Relaxed structures: Fddd TiSi2(010) on R-3m PdCoO2(01-15)

3 cells of TiSi2(010) on 3 of PdCoO2(01-15), with [301] along [31-4-1]; the film is strained by +0.1% and −0.7% in the plane and +0.3% along its normal. The learned potential PET-MAD placed the film on the substrate, for up to three pairs of terminations. DFT then relaxed up to 6 Å on each side of the interface, with the rest of the substrate held and the rest of the film rigid, and the same atoms of each slab alone.

The interface (18 Co, 36 O, 18 Pd, 36 Si and 18 Ti atoms), relaxed in r2SCAN+rVV10:
126
Lattice="-4.2255 -7.1764 0 4.2255 -7.1764 0 0 0 38.4" pbc="T T F"
O -1.41 -9.588 7.449
O 1.407 -9.588 7.449
O -0.002 -2.412 7.449
Co -2.818 -8.421 7.667
Co -0.001 -8.421 7.667
Co 2.816 -8.421 7.667
O -1.409 -7.181 7.696
O 1.408 -7.181 7.696
O -0.001 -0.005 7.696
Pd -1.41 -11.152 8.616
Pd 1.407 -11.152 8.616
Pd -0.002 -3.976 8.616
O -2.817 -8.175 9.478
O 0 -8.175 9.478
O 2.817 -8.175 9.478
Co -0.002 -14.111 9.552
Co -1.41 -6.935 9.552
Co 1.407 -6.935 9.552
O -2.817 -5.682 9.682
O 0 -5.682 9.682
O 2.817 -5.682 9.682
Pd -0.001 -9.823 10.599
Pd -1.409 -2.647 10.599
Pd 1.408 -2.647 10.599
O 0 -13.961 11.457
O -1.408 -6.784 11.457
O 1.409 -6.784 11.457
Co -2.818 -5.547 11.578
Co -0.001 -5.547 11.578
Co 2.816 -5.547 11.578
O 0 -11.47 11.714
O -1.408 -4.293 11.714
O 1.409 -4.293 11.714
Pd -1.409 -8.426 12.586
Pd 1.409 -8.426 12.586
Pd 0 -1.25 12.586
O -2.808 -5.395 13.47
O -0.002 -5.398 13.462
O 2.824 -5.4 13.466
Co 0.011 -11.326 13.592
Co -1.403 -4.148 13.601
Co 1.409 -4.146 13.583
O -1.399 -10.079 13.696
O 1.417 -10.067 13.729
O 0 -2.894 13.714
Pd -0.007 -7.061 14.561
Pd 2.831 -7.055 14.581
Pd -2.803 -7.038 14.586
O 0.023 -11.187 15.48
O -1.394 -4.009 15.51
O 1.407 -4.01 15.454
Co -1.391 -9.911 15.571
Co 1.432 -9.928 15.626
Co 0.01 -2.744 15.617
O -2.802 -8.675 15.693
O 0.024 -8.666 15.721
O 2.823 -8.676 15.737
Pd 1.34 -5.733 16.469
Pd 0.06 -12.842 16.597
Pd -1.396 -5.629 16.698
O -1.408 -9.758 17.411
O 1.456 -9.835 17.54
O 0.051 -2.641 17.489
Co -2.779 -8.527 17.648
Co 0.009 -8.605 17.714
Co 2.893 -8.593 17.718
O 1.415 -7.32 17.827
O 0.028 -0.098 17.848
O -1.384 -7.272 17.877
Pd 2.611 -4.455 18.269
Pd 1.193 -11.58 18.999
Si 1.394 -6.369 19.231
Pd -0.161 -4.57 19.19
Si 0.227 -0.741 19.47
Si -0.241 -9.657 19.729
Ti -1.554 -6.988 19.781
Ti 2.392 -9.178 20.19
Ti 2.498 -4.379 20.541
Si 0.477 -12.81 20.93
Si 0.37 -3.06 21.015
Si 0.443 -7.859 21.16
Si -1.677 -4.435 21.289
Si 2.581 -6.798 21.4
Si -1.75 -9.112 21.498
Ti 0.454 -10.355 22.24
Ti 0.458 -5.516 22.226
Ti 0.424 -0.741 22.252
Si 2.537 -9.127 22.977
Si -1.657 -6.717 22.985
Si -1.662 -11.524 23.137
Si 0.465 -12.732 23.564
Si 0.459 -7.912 23.637
Si 0.435 -3.124 23.567
Ti -1.661 -9.121 24.28
Ti 2.572 -6.731 24.305
Ti -1.667 -4.336 24.279
Si 0.461 -10.308 25.044
Si -3.764 -7.916 25.044
Si 0.461 -5.523 25.044
Si -1.651 -11.505 25.668
Si 2.575 -9.113 25.668
Si -1.651 -6.721 25.668
Ti 0.462 -12.699 26.378
Ti 0.462 -7.915 26.378
Ti 0.462 -3.131 26.378
Si -1.651 -9.108 27.074
Si 2.574 -6.716 27.074
Si -1.651 -4.324 27.074
Si 0.469 -10.318 27.664
Si -3.757 -7.926 27.664
Si 0.469 -5.534 27.664
Ti -1.657 -11.5 28.419
Ti 2.569 -9.108 28.419
Ti -1.657 -6.716 28.419
Si 0.467 -12.692 29.22
Si 0.466 -7.908 29.22
Si 0.467 -3.123 29.22
Si -1.672 -9.181 29.571
Si 2.554 -6.789 29.571
Si -1.672 -4.397 29.571
Ti 0.51 -10.283 30.427
Ti -3.716 -7.89 30.427
Ti 0.51 -5.498 30.427
Si -1.169 -12.172 31.029
Si -1.169 -7.388 31.029
Si -1.169 -2.603 31.029

The strained slab of Fddd TiSi2(010) alone (36 Si and 18 Ti atoms), relaxed in r2SCAN+rVV10:
54
Lattice="-4.2255 -7.1764 0 4.2255 -7.1764 0 0 0 25.6" pbc="T T F"
Si 0.806 -10.66 7.112
Si -3.419 -8.268 7.112
Si 0.806 -5.876 7.112
Ti -1.552 -11.479 7.714
Ti 2.674 -9.087 7.714
Ti -1.552 -6.695 7.714
Si 0.494 -12.767 8.421
Si 0.494 -7.983 8.421
Si 0.494 -3.198 8.421
Si -1.642 -9.086 8.852
Si 2.583 -6.694 8.852
Si -1.642 -4.302 8.852
Ti 0.472 -10.298 9.754
Ti -3.754 -7.906 9.754
Ti 0.472 -5.514 9.754
Si -1.625 -11.524 10.458
Si 2.6 -9.132 10.458
Si -1.625 -6.74 10.458
Si 0.488 -12.71 11.032
Si 0.488 -7.926 11.032
Si 0.488 -3.141 11.032
Ti -1.631 -9.118 11.725
Ti 2.595 -6.725 11.725
Ti -1.631 -4.333 11.725
Si 0.483 -10.311 12.492
Si -3.742 -7.919 12.492
Si 0.483 -5.527 12.492
Si -1.629 -11.509 13.116
Si 2.597 -9.116 13.116
Si -1.629 -6.724 13.116
Ti 0.484 -12.703 13.826
Ti 0.484 -7.919 13.826
Ti 0.484 -3.135 13.826
Si -1.629 -9.111 14.522
Si 2.596 -6.719 14.522
Si -1.629 -4.327 14.522
Si 0.491 -10.322 15.112
Si -3.735 -7.929 15.112
Si 0.491 -5.537 15.112
Ti -1.635 -11.504 15.867
Ti 2.591 -9.112 15.867
Ti -1.635 -6.72 15.867
Si 0.489 -12.696 16.668
Si 0.489 -7.911 16.668
Si 0.489 -3.127 16.668
Si -1.65 -9.185 17.019
Si 2.576 -6.793 17.019
Si -1.65 -4.4 17.019
Ti 0.532 -10.286 17.875
Ti -3.694 -7.894 17.875
Ti 0.532 -5.502 17.875
Si -1.147 -12.175 18.477
Si -1.147 -7.391 18.477
Si -1.147 -2.607 18.477

The interface (18 Co, 36 O, 18 Pd, 36 Si and 18 Ti atoms), relaxed in r2SCAN+rVV10:
126
Lattice="-4.2255 -7.1764 0 4.2255 -7.1764 0 0 0 38.4" pbc="T T F"
Pd -1.403 -11.126 7.443
Pd 1.414 -11.126 7.443
Pd 0.006 -3.949 7.443
O -2.819 -8.21 8.118
O -0.002 -8.21 8.118
O 2.815 -8.21 8.118
Co -0.001 -14.216 8.325
Co -1.41 -7.04 8.325
Co 1.407 -7.04 8.325
O -2.819 -5.755 8.38
O -0.001 -5.755 8.38
O 2.816 -5.755 8.38
Pd -0.001 -9.776 9.328
Pd -1.409 -2.599 9.328
Pd 1.408 -2.599 9.328
O -0.001 -13.979 10.162
O -1.409 -6.803 10.162
O 1.408 -6.803 10.162
Co -2.819 -5.551 10.278
Co -0.002 -5.551 10.278
Co 2.815 -5.551 10.278
O -0.001 -11.475 10.415
O -1.409 -4.298 10.415
O 1.408 -4.298 10.415
Pd -1.408 -8.441 11.307
Pd 1.408 -8.441 11.307
Pd 0 -1.264 11.307
O -2.817 -5.409 12.163
O 0 -5.409 12.163
O 2.817 -5.409 12.163
Co -0.001 -11.339 12.3
Co -1.41 -4.162 12.3
Co 1.407 -4.162 12.3
O -1.409 -10.085 12.425
O 1.408 -10.085 12.425
O 0 -2.908 12.425
Pd -2.817 -7.044 13.305
Pd 0 -7.044 13.305
Pd 2.817 -7.044 13.305
O 0.001 -11.201 14.19
O -1.413 -4.016 14.185
O 1.403 -4.025 14.184
Co -1.409 -9.953 14.299
Co 1.409 -9.951 14.318
Co -0.011 -2.761 14.297
O -2.82 -8.691 14.408
O 0.004 -8.693 14.436
O 2.805 -8.677 14.457
Pd -0.008 -12.846 15.339
Pd -1.417 -5.685 15.281
Pd 1.411 -5.691 15.311
O -1.415 -9.826 16.177
O 1.42 -9.837 16.224
O -0.023 -2.601 16.163
Co 0.009 -8.579 16.3
Co -2.836 -8.542 16.255
Co 2.805 -8.535 16.345
O -1.406 -7.341 16.366
O 1.397 -7.301 16.49
O -0.015 -0.11 16.481
Pd -0.044 -4.295 17.275
Pd -1.386 -11.488 17.405
Pd 1.419 -11.486 17.466
O -2.893 -8.577 18.179
O 0.047 -8.639 18.238
O 2.831 -8.459 18.293
Co -1.416 -7.372 18.356
Co 1.393 -7.274 18.537
Co -0.004 -0.012 18.525
O -0.086 -6.054 18.576
O -2.726 -6.054 18.657
Si 1.29 -2.976 18.744
O 2.804 -5.923 18.787
Si 0.333 -10.112 19.156
Si -0.002 -4.724 19.708
Ti 2.727 -9.008 20.125
Ti -1.577 -11.608 20.156
Ti -1.735 -6.476 20.355
Si 0.67 -7.629 20.861
Si 0.67 -2.827 21.128
Si 0.478 -12.506 21.267
Si -1.456 -8.865 21.426
Si -1.522 -4.124 21.491
Si 2.687 -6.629 21.665
Ti 0.614 -10.077 22.119
Ti 0.618 -5.321 22.247
Ti -3.595 -7.72 22.254
Si -1.487 -11.309 22.989
Si 2.729 -8.937 23.047
Si -1.483 -6.526 23.076
Si 0.624 -7.724 23.564
Si 0.633 -2.945 23.642
Si 0.619 -12.5 23.674
Ti -1.481 -8.917 24.306
Ti 2.72 -6.534 24.347
Ti -1.486 -4.13 24.33
Si 0.627 -10.11 25.053
Si -3.599 -7.718 25.053
Si 0.627 -5.326 25.053
Si -1.485 -11.307 25.677
Si 2.74 -8.915 25.677
Si -1.485 -6.523 25.677
Ti 0.628 -12.502 26.388
Ti 0.628 -7.717 26.388
Ti 0.628 -2.933 26.388
Si -1.486 -8.91 27.084
Si 2.74 -6.518 27.084
Si -1.486 -4.126 27.084
Si 0.635 -10.12 27.674
Si -3.591 -7.728 27.674
Si 0.634 -5.336 27.674
Ti -1.491 -11.303 28.428
Ti 2.734 -8.91 28.428
Ti -1.491 -6.518 28.428
Si 0.632 -12.494 29.229
Si 0.632 -7.71 29.229
Si 0.632 -2.926 29.229
Si -1.506 -8.983 29.581
Si 2.719 -6.591 29.581
Si -1.506 -4.199 29.581
Ti 0.675 -10.085 30.436
Ti -3.55 -7.693 30.436
Ti 0.675 -5.301 30.436
Si -1.004 -11.974 31.038
Si -1.004 -7.19 31.038
Si -1.004 -2.406 31.038
